Relaxed structures: Ba4SiGe

One point defect at a time was put into Ba4SiGe: Ge vacancy; Ba vacancy (next to 1 Ge and 3 Si); Ba vacancy (next to 3 Ge and 1 Si). The perfect cell has 24 atoms. Its lattice was held, and the atoms relaxed.

Ba4SiGe (R-3m), relaxed in PBEsol:
{"group": "R-3m", "cell": {"a": 5.543, "c": 27.158}, "sites": [["Ba", "6c", 0, 0, 0.1255], ["Ba", "6c", 0, 0, 0.3755], ["Ge", "3a", 0, 0, 0], ["Si", "3b", 0, 0, 0.5]]}

Ba4SiGe (R-3m), relaxed in r2SCAN+D3(BJ)-ATM:
{"group": "R-3m", "cell": {"a": 5.627, "c": 27.571}, "sites": [["Ba", "6c", 0, 0, 0.1253], ["Ba", "6c", 0, 0, 0.3753], ["Ge", "3a", 0, 0, 0], ["Si", "3b", 0, 0, 0.5]]}

A neutral Ge vacancy in Ba4SiGe (R-3m), 24-atom cell, spin-polarized, relaxed in r2SCAN:
{"group": "R-3m", "cell": {"a": 11.319, "c": 27.731}, "sites": [["Ba", "6c", 0, 0, 0.1294], ["Ba", "6c", 0, 0, 0.3777], ["Ba", "18h", 0.0066, 0.5033, 0.1262], ["Ba", "18h", 0.0103, 0.5051, 0.3766], ["Ge", "9e", 0, 0.5, 0], ["Si", "3b", 0, 0, 0.5], ["Si", "9d", 0, 0.5, 0.5]]}

A neutral Ge vacancy in Ba4SiGe (R-3m), 24-atom cell, spin-polarized, relaxed in PBEsol:
{"group": "R-3m", "cell": {"a": 11.086, "c": 27.158}, "sites": [["Ba", "6c", 0, 0, 0.1302], ["Ba", "6c", 0, 0, 0.3775], ["Ba", "18h", 0.0056, 0.5028, 0.1263], ["Ba", "18h", 0.0112, 0.5056, 0.3769], ["Ge", "9e", 0, 0.5, 0], ["Si", "3b", 0, 0, 0.5], ["Si", "9d", 0, 0.5, 0.5]]}

A neutral Ba vacancy (next to 1 Ge and 3 Si) in Ba4SiGe (R-3m), 24-atom cell, spin-polarized, relaxed in r2SCAN:
{"group": "R3m", "cell": {"a": 11.319, "c": 27.731}, "sites": [["Ba", "3a", 0, 0, 0.3754], ["Ba", "3a", 0, 0, 0.6247], ["Ba", "3a", 0, 0, 0.8747], ["Ba", "9b", 0.0009, 0.5004, 0.6244], ["Ba", "9b", 0.0263, 0.5132, 0.868], ["Ba", "9b", 0.1673, 0.3347, 0.459], ["Ba", "9b", 0.1799, 0.3597, 0.7151], ["Ge", "3a", 0, 0, 0.9951], ["Ge", "9b", 0.0026, 0.5013, 0.0004], ["Si", "3a", 0, 0, 0.499], ["Si", "9b", 0.0131, 0.5066, 0.5016]]}

A neutral Ba vacancy (next to 1 Ge and 3 Si) in Ba4SiGe (R-3m), 24-atom cell, spin-polarized, relaxed in PBEsol:
{"group": "R3m", "cell": {"a": 11.086, "c": 27.158}, "sites": [["Ba", "3a", 0, 0, 0.1244], ["Ba", "3a", 0, 0, 0.6255], ["Ba", "3a", 0, 0, 0.8755], ["Ba", "9b", 0.0006, 0.5003, 0.3743], ["Ba", "9b", 0.0257, 0.5128, 0.1182], ["Ba", "9b", 0.1668, 0.3337, 0.2089], ["Ba", "9b", 0.1797, 0.3594, 0.9654], ["Ge", "3a", 0, 0, 0.5045], ["Ge", "9b", 0.1676, 0.3353, 0.833], ["Si", "3a", 0, 0, 0.0008], ["Si", "9b", 0.1727, 0.3455, 0.3318]]}

A neutral Ba vacancy (next to 3 Ge and 1 Si) in Ba4SiGe (R-3m), 24-atom cell, spin-polarized, relaxed in r2SCAN:
{"group": "R3m", "cell": {"a": 11.319, "c": 27.731}, "sites": [["Ba", "3a", 0, 0, 0.1247], ["Ba", "3a", 0, 0, 0.3748], ["Ba", "3a", 0, 0, 0.6254], ["Ba", "9b", 0.0008, 0.5004, 0.8751], ["Ba", "9b", 0.0262, 0.5131, 0.6187], ["Ba", "9b", 0.1673, 0.3345, 0.7083], ["Ba", "9b", 0.1798, 0.3596, 0.4645], ["Ge", "3a", 0, 0, 0.501], ["Ge", "9b", 0.1731, 0.3462, 0.8317], ["Si", "3a", 0, 0, 0.0049], ["Si", "9b", 0.1681, 0.3362, 0.333]]}

A neutral Ba vacancy (next to 3 Ge and 1 Si) in Ba4SiGe (R-3m), 24-atom cell, spin-polarized, relaxed in PBEsol:
{"group": "R3m", "cell": {"a": 11.086, "c": 27.158}, "sites": [["Ba", "3a", 0, 0, 0.1255], ["Ba", "3a", 0, 0, 0.3755], ["Ba", "3a", 0, 0, 0.8744], ["Ba", "9b", 0.0005, 0.5003, 0.1254], ["Ba", "9b", 0.0254, 0.5127, 0.3692], ["Ba", "9b", 0.1668, 0.3336, 0.9578], ["Ba", "9b", 0.1795, 0.359, 0.2144], ["Ge", "3a", 0, 0, 0.9992], ["Ge", "9b", 0.0118, 0.5059, 0.0015], ["Si", "3a", 0, 0, 0.4955], ["Si", "9b", 0.0022, 0.5011, 0.5002]]}

A neutral Ba vacancy (next to 3 Ge and 1 Si) in Ba4SiGe (R-3m), 24-atom cell, spin-polarized, relaxed in r2SCAN+D3(BJ)-ATM:
{"group": "R3m", "cell": {"a": 11.253, "c": 27.571}, "sites": [["Ba", "3a", 0, 0, 0.1247], ["Ba", "3a", 0, 0, 0.3748], ["Ba", "3a", 0, 0, 0.6254], ["Ba", "9b", 0.0007, 0.5003, 0.8751], ["Ba", "9b", 0.0257, 0.5128, 0.6188], ["Ba", "9b", 0.1672, 0.3344, 0.7082], ["Ba", "9b", 0.1796, 0.3591, 0.4644], ["Ge", "3a", 0, 0, 0.5009], ["Ge", "9b", 0.1729, 0.3458, 0.8318], ["Si", "3a", 0, 0, 0.0047], ["Si", "9b", 0.1679, 0.3358, 0.3331]]}
